Relaxed structures from a DFT study of Al on Hf's site next to interstitial H in HfZrO4 (Pc)

They can include metastable forms and reference structures, such as a clean host or a free molecule. Learned potentials proposed many of the starting structures, and made any amorphous part.

A periodic cell (AlHHf23O96Zr24), relaxed in HSE06:
145
Lattice="-5.2703 -10.0914 5.0721 -5.2277 5.0457 -10.1443 5.2845 -5.0457 -10.1443" pbc="T T T"
Zr -0.118 -1.212 -17.731
O -1.373 0.175 -16.467
O -1.471 -4.954 -16.38
H -3.874 -6.849 -16.055
O -0.688 -2.217 -15.947
O -3.239 -7.554 -15.843
Hf 0.203 -3.885 -15.195
Hf -2.42 -1.182 -15.21
Al -2.083 -6.236 -14.953
O -3.651 -5.277 -14.088
O -1.102 -4.938 -13.925
O -3.791 -0.188 -13.938
O -1.172 0.177 -13.941
O -4.533 -7.941 -13.373
O -1.857 -7.237 -13.382
O -4.507 -2.912 -13.401
O 0.724 -2.883 -13.402
O -1.884 -2.209 -13.43
Zr -2.741 -8.894 -12.666
Zr -5.349 -6.232 -12.699
Zr -2.734 -3.92 -12.73
Zr 2.508 -3.865 -12.664
Zr -0.135 -1.19 -12.669
Zr -2.758 1.191 -12.672
Zr -0.075 -6.259 -12.63
O -4.018 -10.279 -11.4
O -1.377 -9.913 -11.419
O -3.996 -5.234 -11.448
O 1.25 -5.224 -11.379
O -1.374 -4.86 -11.398
O 3.856 -4.872 -11.373
O -4.012 -0.175 -11.397
O -1.406 0.191 -11.393
O -3.319 -7.907 -10.852
O -5.949 -7.233 -10.883
O -3.322 -2.862 -10.872
O 1.934 -2.848 -10.876
O -5.945 -2.193 -10.876
O -0.695 -2.184 -10.858
O -3.35 2.24 -10.892
O -0.69 -7.236 -10.847
Hf -2.455 -11.259 -10.164
Hf 0.22 -8.919 -10.154
Hf -5.037 -3.862 -10.154
Hf -5.068 -8.917 -10.144
Hf -2.421 -6.219 -10.139
Hf 2.816 -6.248 -10.11
Hf 0.193 -3.866 -10.133
Hf -2.44 -1.185 -10.135
Hf -5.058 1.163 -10.122
O -3.825 -10.274 -8.875
O -1.215 -9.874 -8.911
O -3.814 -5.218 -8.898
O 1.455 -5.21 -8.863
O -6.445 -4.851 -8.88
O -1.175 -4.866 -8.87
O 4.076 -4.882 -8.859
O -3.806 -0.175 -8.868
O -1.175 0.177 -8.864
O -6.435 0.176 -8.831
O -1.941 -12.271 -8.366
O 0.729 -7.896 -8.382
O -4.558 -7.902 -8.343
O -7.166 -7.214 -8.345
O -1.926 -7.207 -8.323
O 3.344 -7.243 -8.319
O -4.554 -2.866 -8.314
O 0.726 -2.853 -8.338
O -7.159 -2.184 -8.349
O -1.91 -2.178 -8.329
O -4.525 2.18 -8.34
Zr -0.205 -11.233 -7.685
Zr -2.795 -8.898 -7.604
Zr -5.401 -6.221 -7.604
Zr -0.134 -6.247 -7.601
Zr -8.004 -3.857 -7.65
Zr -2.773 -3.861 -7.601
Zr 2.481 -3.858 -7.587
Zr -0.139 -1.18 -7.595
Zr -2.772 1.176 -7.596
Zr 2.476 -8.967 -7.548
Zr -5.441 -1.196 -7.526
O 1.046 -10.167 -6.479
O -4.067 -10.265 -6.326
O -1.483 -9.934 -6.349
O -4.034 -5.222 -6.344
O 1.22 -5.223 -6.321
O -9.282 -5.07 -6.313
O -1.403 -4.86 -6.323
O -6.679 -4.817 -6.326
O -4.041 -0.172 -6.319
O -1.398 0.189 -6.313
O -0.672 -12.286 -5.818
O -3.36 -7.891 -5.796
O 1.906 -7.882 -5.803
O -0.716 -7.257 -5.808
O -5.975 -7.219 -5.8
O -3.326 -2.85 -5.789
O 1.92 -2.853 -5.792
O -0.701 -2.189 -5.797
O -3.348 2.193 -5.802
O -5.948 -2.16 -5.682
Hf -2.454 -11.268 -5.07
Hf -5.085 -8.91 -5.064
Hf 0.2 -8.943 -5.086
Hf -7.697 -6.206 -5.056
Hf -2.436 -6.23 -5.077
Hf -5.061 -3.864 -5.057
Hf 0.179 -3.871 -5.061
Hf -2.428 -1.179 -5.052
Hf 0.119 -13.965 -5.002
O -3.805 -10.263 -3.803
O -1.159 -9.938 -3.817
O -9.072 -5.213 -3.805
O -3.808 -5.237 -3.816
O -6.438 -4.873 -3.808
O -1.18 -4.883 -3.794
O -3.786 -0.184 -3.786
O -1.167 0.179 -3.778
O -1.903 -12.293 -3.289
O -4.548 -7.918 -3.256
O -7.177 -7.229 -3.272
O -1.908 -7.236 -3.27
O -4.519 -2.89 -3.251
O 0.706 -2.858 -3.266
O -1.892 -2.18 -3.259
Zr -2.772 -8.908 -2.525
Zr -0.131 -6.256 -2.529
Zr -5.403 -6.23 -2.533
Zr -2.759 -3.881 -2.542
Zr -0.141 -1.176 -2.495
O -4.036 -10.271 -1.252
O -1.396 -9.908 -1.269
O -4.019 -5.235 -1.284
O -1.395 -4.857 -1.241
O -3.346 -2.851 -0.754
O -3.342 -7.905 -0.714
O -5.974 -7.226 -0.708
O -0.709 -2.176 -0.7
Hf -2.448 -11.266 -0.008
Hf -5.083 -8.908 0.016
Hf -2.448 -6.218 0.001
O -3.845 -5.232 1.22
O -3.821 -10.268 1.277
O -4.55 -7.9 1.829

A periodic cell (AlHHf23O96Zr24, charge -2), relaxed in HSE06:
145
Lattice="-5.2703 -10.0914 5.0721 -5.2277 5.0457 -10.1443 5.2845 -5.0457 -10.1443" pbc="T T T"
Zr -0.118 -1.155 -17.784
O -1.367 0.173 -16.482
O -1.518 -4.989 -16.388
O -0.682 -2.221 -15.958
Hf 0.217 -3.866 -15.157
Hf -2.404 -1.187 -15.216
Hf -4.978 -8.674 -15.118
Al -2.223 -6.304 -15.044
O -3.65 -5.244 -14.097
O -1.16 0.182 -13.953
O -1.106 -4.919 -13.932
O -3.782 -0.197 -13.937
O -1.876 -7.224 -13.422
O -4.504 -2.903 -13.398
O 0.749 -2.855 -13.375
O -1.875 -2.207 -13.439
O -4.509 -7.993 -13.211
Zr -5.378 -6.207 -12.763
Zr -2.701 -8.886 -12.655
Zr -0.073 -6.217 -12.657
Zr -2.728 -3.92 -12.734
Zr -0.124 -1.177 -12.674
Zr -2.762 1.189 -12.682
Zr 2.604 -3.761 -12.551
O -3.99 -5.247 -11.464
O 3.755 -5.058 -11.451
O -4.016 -10.282 -11.411
O -1.349 -9.912 -11.416
O 1.199 -5.194 -11.358
O -1.389 -4.858 -11.396
O -4.009 -0.179 -11.392
O -1.408 0.19 -11.401
O -0.694 -7.24 -10.877
O -3.323 -2.866 -10.871
O -5.932 -2.195 -10.865
O -0.715 -2.178 -10.865
O -3.345 2.241 -10.902
O -3.275 -7.938 -10.799
O -5.931 -7.222 -10.849
O 1.87 -2.825 -10.785
Hf -2.449 -11.258 -10.2
Hf -5.05 -8.902 -10.153
Hf 0.223 -8.917 -10.157
Hf -5.044 -3.886 -10.159
Hf -2.422 -6.225 -10.141
Hf 2.798 -6.25 -10.108
Hf 0.162 -3.862 -10.121
Hf -2.447 -1.185 -10.14
Hf -5.057 1.16 -10.119
O -3.805 -10.27 -8.889
O -1.185 -9.884 -8.891
O -3.809 -5.223 -8.898
O 1.434 -5.221 -8.852
O -6.423 -4.856 -8.864
O -1.193 -4.88 -8.861
O 4.073 -4.812 -8.905
O -3.802 -0.176 -8.854
O -1.179 0.18 -8.873
O -6.423 0.187 -8.826
O -1.931 -12.277 -8.518
O 0.739 -7.873 -8.403
O -7.158 -2.181 -8.355
O -4.517 2.208 -8.361
O -4.541 -7.915 -8.325
O -7.157 -7.223 -8.334
O -1.916 -7.222 -8.318
O 3.353 -7.217 -8.305
O -4.552 -2.866 -8.318
O 0.687 -2.888 -8.287
O -1.912 -2.185 -8.345
Zr -0.176 -11.277 -7.674
Zr -2.777 -8.926 -7.598
Zr -5.405 -6.229 -7.6
Zr -0.139 -6.248 -7.597
Zr -2.783 -3.856 -7.598
Zr 2.467 -3.883 -7.579
Zr -8.04 -3.804 -7.555
Zr -0.145 -1.182 -7.602
Zr -2.781 1.188 -7.593
Zr 2.479 -8.961 -7.546
Zr -5.452 -1.197 -7.524
O 1.026 -10.121 -6.516
O -4.057 -10.257 -6.352
O -0.99 -12.657 -6.263
O -1.451 -10.002 -6.315
O -4.039 -5.216 -6.342
O 1.219 -5.221 -6.315
O -9.341 -5.062 -6.292
O -6.687 -4.854 -6.32
O -1.411 -4.863 -6.318
O -4.072 -0.161 -6.301
O -1.414 0.178 -6.323
O -3.339 -7.901 -5.795
O 1.897 -7.871 -5.801
O -0.719 -7.269 -5.807
O -5.968 -7.231 -5.793
O 1.931 -2.863 -5.754
O -3.343 -2.826 -5.802
O -0.705 -2.188 -5.801
O -3.354 2.201 -5.83
O -8.611 -2.607 -5.712
O -6.004 -2.2 -5.732
Hf 0.196 -8.961 -5.085
Hf -5.077 -8.933 -5.083
Hf -7.714 -6.205 -5.053
Hf -2.433 -6.233 -5.069
Hf -5.069 -3.856 -5.063
Hf 0.182 -3.851 -5.054
Hf -2.352 -11.314 -5.001
Hf -2.435 -1.156 -5.025
H -0.283 -11.635 -4.547
O -3.826 -10.301 -3.825
O -1.257 -9.768 -3.763
O -9.051 -5.186 -3.804
O -3.801 -5.22 -3.825
O -6.422 -4.875 -3.806
O -1.168 -4.881 -3.797
O -3.749 -0.144 -3.756
O -1.124 0.174 -3.789
O -4.541 -7.923 -3.291
O -7.178 -7.225 -3.28
O -4.521 -2.863 -3.277
O 0.707 -2.868 -3.255
O -1.883 -2.211 -3.293
O -1.983 -12.245 -3.164
O -1.93 -7.186 -3.24
Zr -2.786 -8.909 -2.542
Zr -0.134 -6.26 -2.528
Zr -5.389 -6.241 -2.547
Zr -2.755 -3.875 -2.546
Zr -0.146 -1.163 -2.468
O -4.035 -10.274 -1.256
O -1.394 -9.902 -1.256
O -4.023 -5.234 -1.294
O -1.402 -4.868 -1.242
O -5.97 -7.251 -0.779
O -3.356 -2.848 -0.777
O -3.339 -7.892 -0.746
O -0.72 -2.228 -0.69
Hf -2.432 -11.256 0.008
Hf -5.073 -8.913 0.007
Hf -2.448 -6.23 -0.004
O -3.815 -5.209 1.202
O -3.793 -10.254 1.302
O -4.514 -7.87 1.733

A periodic cell (AlHHf23O96Zr24), relaxed in DD-r2SCAN (20.5% exact exchange):
145
Lattice="-5.2573 -10.0683 5.0593 -5.2122 5.0342 -10.1186 5.2723 -5.0342 -10.1186" pbc="T T T"
Zr -0.111 -1.208 -17.687
O -1.355 0.177 -16.425
O -1.454 -4.939 -16.337
H -3.865 -6.848 -15.997
O -0.677 -2.209 -15.894
O -3.224 -7.544 -15.794
Hf 0.206 -3.88 -15.156
Hf -2.409 -1.177 -15.172
Al -2.076 -6.223 -14.911
O -3.644 -5.276 -14.055
O -1.103 -4.923 -13.893
O -3.783 -0.196 -13.906
O -1.171 0.183 -13.909
O -4.498 -2.919 -13.356
O 0.719 -2.888 -13.358
O -1.882 -2.194 -13.386
O -4.522 -7.933 -13.332
O -1.855 -7.211 -13.338
Zr -5.327 -6.216 -12.67
Zr -2.72 -3.913 -12.698
Zr -2.728 -8.877 -12.633
Zr -0.069 -6.243 -12.599
Zr 2.507 -3.859 -12.632
Zr -0.128 -1.187 -12.637
Zr -2.744 1.186 -12.641
O -3.994 -10.259 -11.371
O -1.36 -9.887 -11.388
O -3.972 -5.228 -11.417
O -1.357 -4.846 -11.369
O -3.988 -0.18 -11.367
O -1.388 0.193 -11.364
O 1.26 -5.217 -11.349
O 3.859 -4.857 -11.344
O -3.333 2.229 -10.852
O -3.302 -7.893 -10.811
O -5.925 -7.213 -10.843
O -0.68 -7.216 -10.807
O -3.304 -2.86 -10.832
O 1.937 -2.846 -10.836
O -5.921 -2.185 -10.836
O -0.685 -2.175 -10.817
Hf -2.444 -11.232 -10.136
Hf -5.05 -8.899 -10.118
Hf 0.223 -8.902 -10.129
Hf -2.411 -6.203 -10.114
Hf 2.813 -6.232 -10.085
Hf -5.021 -3.857 -10.129
Hf 0.198 -3.859 -10.108
Hf -2.429 -1.18 -10.108
Hf -5.04 1.157 -10.097
O -3.817 -10.258 -8.855
O -1.214 -9.845 -8.889
O -3.807 -5.214 -8.878
O -6.43 -4.834 -8.861
O -1.175 -4.848 -8.85
O 1.448 -5.205 -8.843
O 4.062 -4.863 -8.839
O -3.801 -0.185 -8.846
O -6.421 0.182 -8.813
O -1.176 0.184 -8.845
O 0.725 -7.888 -8.352
O -1.94 -12.232 -8.333
O -4.549 -7.895 -8.311
O -7.15 -7.188 -8.313
O -1.924 -7.18 -8.292
O 3.332 -7.216 -8.288
O -4.546 -2.871 -8.282
O 0.721 -2.857 -8.306
O -7.143 -2.169 -8.32
O -1.908 -2.162 -8.297
O -4.517 2.162 -8.309
Zr -0.197 -11.207 -7.665
Zr -2.782 -8.879 -7.585
Zr -5.381 -6.205 -7.585
Zr -0.128 -6.231 -7.582
Zr -2.76 -3.854 -7.582
Zr -7.978 -3.848 -7.629
Zr 2.481 -3.85 -7.568
Zr -0.134 -1.175 -7.577
Zr -2.76 1.171 -7.576
Zr 2.474 -8.947 -7.529
Zr -5.422 -1.192 -7.508
O 1.054 -10.147 -6.459
O -4.044 -10.246 -6.309
O -1.467 -9.907 -6.33
O -4.011 -5.214 -6.326
O 1.229 -5.215 -6.305
O -9.245 -5.065 -6.294
O -6.649 -4.803 -6.309
O -1.387 -4.846 -6.307
O -4.018 -0.177 -6.301
O -1.382 0.192 -6.296
O -0.663 -12.254 -5.789
O -3.344 -7.878 -5.769
O 1.907 -7.867 -5.776
O -5.952 -7.199 -5.771
O -0.708 -7.237 -5.782
O 1.922 -2.852 -5.764
O -3.311 -2.848 -5.761
O -0.693 -2.181 -5.77
O -3.333 2.183 -5.774
O -5.93 -2.152 -5.653
Hf -2.445 -11.24 -5.058
Hf -5.069 -8.892 -5.051
Hf 0.201 -8.926 -5.074
Hf -2.427 -6.214 -5.065
Hf 0.123 -13.938 -4.991
Hf -7.674 -6.19 -5.044
Hf -5.046 -3.857 -5.045
Hf 0.182 -3.865 -5.049
Hf -2.419 -1.174 -5.04
O -3.8 -10.248 -3.796
O -1.161 -9.908 -3.81
O -9.053 -5.21 -3.797
O -3.803 -5.233 -3.809
O -6.426 -4.854 -3.8
O -1.18 -4.865 -3.788
O -3.78 -0.192 -3.779
O -1.168 0.185 -3.771
O -1.901 -12.253 -3.27
O -7.163 -7.202 -3.253
O -1.908 -7.209 -3.252
O -4.54 -7.912 -3.236
O -4.513 -2.895 -3.232
O 0.7 -2.863 -3.247
O -1.891 -2.165 -3.241
Zr -2.759 -8.891 -2.52
Zr -5.384 -6.215 -2.527
Zr -0.126 -6.242 -2.523
Zr -2.747 -3.874 -2.536
Zr -0.136 -1.173 -2.49
O -1.379 -9.883 -1.266
O -3.997 -5.228 -1.28
O -4.014 -10.253 -1.248
O -1.38 -4.844 -1.239
O -3.326 -7.892 -0.699
O -5.952 -7.206 -0.692
O -3.332 -2.849 -0.741
O -0.701 -2.168 -0.685
Hf -2.439 -11.238 -0.008
Hf -5.067 -8.891 0.016
Hf -2.438 -6.202 0
O -3.839 -5.228 1.215
O -3.816 -10.253 1.272
O -4.544 -7.892 1.834

A periodic cell (AlHHf23O96Zr24, charge -2), relaxed in DD-r2SCAN (20.5% exact exchange):
145
Lattice="-5.2573 -10.0683 5.0593 -5.2122 5.0342 -10.1186 5.2723 -5.0342 -10.1186" pbc="T T T"
Zr -0.112 -1.151 -17.735
O -1.353 0.178 -16.435
O -1.498 -4.968 -16.341
O -0.674 -2.211 -15.901
O -3.316 -7.639 -15.803
Hf -2.395 -1.181 -15.175
Hf 0.217 -3.862 -15.117
Al -2.219 -6.291 -14.997
O -3.64 -5.237 -14.059
O -1.106 -4.904 -13.895
O -3.777 -0.204 -13.902
O -1.162 0.188 -13.917
O -1.877 -7.197 -13.373
O -4.497 -2.907 -13.351
O -1.874 -2.192 -13.392
O 0.744 -2.862 -13.327
O -4.506 -7.987 -13.171
Zr -5.359 -6.194 -12.729
Zr -2.715 -3.912 -12.699
Zr -2.695 -8.868 -12.622
Zr -0.068 -6.201 -12.622
Zr -0.119 -1.175 -12.639
Zr -2.75 1.184 -12.648
Zr 2.605 -3.753 -12.516
O -3.996 -10.26 -11.38
O -1.336 -9.884 -11.385
O -3.969 -5.239 -11.431
O 3.767 -5.034 -11.404
O -1.374 -4.843 -11.363
O -3.988 -0.183 -11.36
O -1.392 0.192 -11.369
O 1.211 -5.185 -11.327
O -3.332 2.231 -10.86
O -3.263 -7.923 -10.759
O -5.91 -7.201 -10.805
O -0.687 -7.218 -10.833
O -3.309 -2.864 -10.827
O -5.912 -2.186 -10.824
O -0.707 -2.17 -10.821
O 1.87 -2.824 -10.738
Hf -2.44 -11.23 -10.173
Hf -5.037 -8.884 -10.125
Hf 0.224 -8.897 -10.129
Hf -2.416 -6.209 -10.114
Hf 2.794 -6.231 -10.08
Hf -5.031 -3.879 -10.131
Hf 0.164 -3.857 -10.092
Hf -2.439 -1.18 -10.11
Hf -5.042 1.154 -10.091
O -3.801 -10.254 -8.866
O -1.187 -9.852 -8.869
O -3.807 -5.219 -8.875
O 4.054 -4.791 -8.877
O 1.425 -5.215 -8.829
O -1.197 -4.861 -8.839
O -6.415 -4.836 -8.842
O -3.799 -0.185 -8.83
O -6.412 0.193 -8.805
O -1.183 0.187 -8.85
O -1.932 -12.238 -8.489
O 0.733 -7.865 -8.37
O -4.535 -7.908 -8.29
O -7.145 -7.195 -8.3
O -1.918 -7.195 -8.284
O 3.338 -7.189 -8.271
O -4.547 -2.871 -8.283
O 0.677 -2.893 -8.251
O -7.143 -2.165 -8.324
O -1.914 -2.169 -8.309
O -4.513 2.19 -8.327
Zr -0.171 -11.248 -7.654
Zr -2.766 -8.907 -7.577
Zr -5.389 -6.213 -7.579
Zr -0.136 -6.232 -7.575
Zr 2.464 -3.872 -7.558
Zr -2.773 -3.849 -7.577
Zr -0.142 -1.178 -7.579
Zr -2.772 1.184 -7.571
Zr 2.476 -8.94 -7.523
Zr -8.015 -3.796 -7.535
Zr -5.434 -1.192 -7.502
O 1.035 -10.104 -6.491
O -4.032 -10.243 -6.329
O -1.437 -9.975 -6.296
O -4.018 -5.209 -6.322
O 1.225 -5.213 -6.295
O -9.303 -5.057 -6.272
O -6.658 -4.839 -6.301
O -1.398 -4.848 -6.299
O -4.05 -0.166 -6.28
O -1.401 0.182 -6.301
O -0.987 -12.624 -6.245
O -3.327 -7.888 -5.765
O 1.895 -7.855 -5.772
O -5.948 -7.211 -5.763
O -0.714 -7.249 -5.778
O -3.331 -2.823 -5.771
O -0.699 -2.179 -5.769
O -3.343 2.193 -5.803
O 1.93 -2.86 -5.723
O -5.989 -2.19 -5.7
Hf -5.062 -8.915 -5.067
Hf 0.197 -8.942 -5.069
Hf -2.427 -6.216 -5.055
Hf 0.239 -13.699 -4.965
Hf -2.349 -11.283 -4.987
Hf -7.694 -6.188 -5.04
Hf -5.057 -3.848 -5.049
Hf 0.182 -3.846 -5.039
Hf -2.428 -1.151 -5.009
H -0.288 -11.615 -4.527
O -3.823 -10.283 -3.814
O -1.258 -9.742 -3.756
O -9.038 -5.185 -3.795
O -3.8 -5.216 -3.815
O -6.415 -4.855 -3.797
O -1.173 -4.864 -3.788
O -1.13 0.184 -3.773
O -3.746 -0.152 -3.746
O -4.537 -7.915 -3.27
O -7.167 -7.197 -3.259
O -4.517 -2.868 -3.256
O -1.884 -2.194 -3.27
O -1.932 -7.16 -3.22
O 0.697 -2.873 -3.233
O -1.99 -12.201 -3.141
Zr -2.777 -8.889 -2.531
Zr -5.375 -6.224 -2.54
Zr -0.133 -6.244 -2.519
Zr -2.747 -3.867 -2.537
Zr -0.142 -1.161 -2.46
O -1.382 -9.876 -1.251
O -4.005 -5.225 -1.287
O -4.017 -10.255 -1.248
O -1.389 -4.854 -1.237
O -5.952 -7.23 -0.764
O -3.344 -2.843 -0.762
O -3.328 -7.878 -0.73
O -0.715 -2.219 -0.672
Hf -2.427 -11.228 0.01
Hf -5.061 -8.895 0.01
Hf -2.442 -6.212 -0.002
O -3.812 -5.204 1.201
O -3.793 -10.24 1.299
O -4.507 -7.86 1.736

A periodic cell (AlHHf23O96Zr24), relaxed in r2SCAN:
145
Lattice="-5.2808 -10.1022 5.078 -5.2348 5.0511 -10.1561 5.2962 -5.0511 -10.1561" pbc="T T T"
Zr -0.109 -1.212 -17.755
O -1.364 0.178 -16.482
O -1.467 -4.96 -16.394
H -3.882 -6.868 -16.066
O -0.681 -2.221 -15.953
O -3.236 -7.568 -15.854
Hf 0.209 -3.892 -15.214
Hf -2.418 -1.181 -15.231
Al -2.083 -6.245 -14.969
O -3.656 -5.295 -14.107
O -3.794 -0.2 -13.956
O -1.17 0.186 -13.959
O -1.102 -4.939 -13.944
O -4.543 -7.961 -13.384
O -1.865 -7.235 -13.387
O -4.521 -2.93 -13.405
O 0.719 -2.9 -13.409
O -1.893 -2.2 -13.436
Zr -2.738 -8.908 -12.682
Zr -5.348 -6.236 -12.72
Zr -2.73 -3.926 -12.748
Zr 2.521 -3.872 -12.681
Zr -0.127 -1.191 -12.686
Zr -2.755 1.19 -12.69
Zr -0.065 -6.266 -12.646
O -3.991 -5.245 -11.457
O -4.016 -10.295 -11.409
O -1.369 -9.92 -11.427
O 1.263 -5.234 -11.387
O -1.366 -4.861 -11.408
O 3.872 -4.874 -11.382
O -4.009 -0.18 -11.405
O -1.398 0.194 -11.402
O -5.95 -7.24 -10.882
O -3.319 -2.866 -10.869
O 1.945 -2.852 -10.875
O -5.947 -2.194 -10.874
O -0.689 -2.185 -10.855
O -3.348 2.24 -10.891
O -3.316 -7.917 -10.849
O -0.683 -7.243 -10.844
Hf -2.454 -11.27 -10.176
Hf -5.071 -8.929 -10.158
Hf 0.227 -8.931 -10.168
Hf -2.42 -6.224 -10.154
Hf -5.041 -3.87 -10.169
Hf 2.827 -6.254 -10.124
Hf 0.199 -3.872 -10.147
Hf -2.439 -1.184 -10.148
Hf -5.061 1.161 -10.137
O -3.829 -10.295 -8.887
O -1.214 -9.875 -8.921
O -3.819 -5.234 -8.911
O 1.46 -5.224 -8.874
O -1.175 -4.862 -8.882
O 4.085 -4.877 -8.87
O -6.453 -4.848 -8.895
O -3.812 -0.188 -8.878
O -1.176 0.187 -8.877
O -6.443 0.187 -8.844
O -1.952 -12.271 -8.365
O 0.725 -7.916 -8.384
O -7.178 -2.173 -8.352
O -4.573 -7.924 -8.343
O -7.185 -7.21 -8.345
O -1.936 -7.202 -8.324
O 3.342 -7.239 -8.319
O -4.569 -2.883 -8.315
O 0.72 -2.869 -8.337
O -1.92 -2.167 -8.328
O -4.54 2.168 -8.34
Zr -0.197 -11.245 -7.697
Zr -8.012 -3.862 -7.66
Zr 2.489 -8.978 -7.558
Zr -2.793 -8.908 -7.615
Zr -0.127 -6.251 -7.613
Zr -5.404 -6.226 -7.617
Zr -2.77 -3.867 -7.613
Zr 2.493 -3.862 -7.597
Zr -0.133 -1.179 -7.607
Zr -2.77 1.175 -7.606
Zr -5.443 -1.197 -7.539
O 1.054 -10.18 -6.48
O -1.478 -9.94 -6.35
O -4.066 -10.28 -6.329
O -4.031 -5.232 -6.347
O 1.231 -5.233 -6.324
O -9.289 -5.082 -6.314
O -1.397 -4.86 -6.327
O -6.682 -4.819 -6.329
O -4.04 -0.177 -6.32
O -1.391 0.193 -6.315
O -0.667 -12.299 -5.809
O -3.359 -7.901 -5.788
O 1.915 -7.892 -5.794
O -0.711 -7.263 -5.803
O -5.979 -7.226 -5.791
O -3.325 -2.854 -5.781
O 1.931 -2.858 -5.783
O -0.695 -2.191 -5.788
O -3.347 2.194 -5.793
O -5.954 -2.164 -5.674
Hf -2.456 -11.278 -5.079
Hf 0.2 -8.953 -5.095
Hf -5.091 -8.921 -5.072
Hf -7.707 -6.211 -5.065
Hf -2.436 -6.234 -5.086
Hf -5.067 -3.87 -5.066
Hf 0.183 -3.878 -5.07
Hf -2.428 -1.179 -5.06
Hf 0.124 -13.985 -5.011
O -3.812 -10.285 -3.81
O -1.162 -9.938 -3.824
O -3.814 -5.254 -3.823
O -9.088 -5.23 -3.81
O -6.449 -4.869 -3.814
O -1.18 -4.88 -3.801
O -3.791 -0.196 -3.791
O -1.168 0.188 -3.784
O -1.913 -12.292 -3.281
O -7.198 -7.224 -3.266
O -1.919 -7.231 -3.265
O 0.699 -2.876 -3.26
O -1.902 -2.171 -3.254
O -4.564 -7.94 -3.249
O -4.536 -2.908 -3.245
Zr -2.77 -8.92 -2.532
Zr -0.126 -6.263 -2.534
Zr -5.407 -6.236 -2.538
Zr -2.758 -3.888 -2.548
Zr -0.134 -1.178 -2.5
O -1.388 -9.915 -1.268
O -4.018 -5.246 -1.281
O -4.034 -10.287 -1.249
O -1.39 -4.859 -1.239
O -3.341 -7.915 -0.701
O -5.979 -7.233 -0.692
O -3.347 -2.855 -0.743
O -0.704 -2.178 -0.685
Hf -2.448 -11.276 -0.011
Hf -5.088 -8.921 0.014
Hf -2.448 -6.223 -0.002
O -3.851 -5.247 1.221
O -3.828 -10.291 1.277
O -4.567 -7.921 1.839
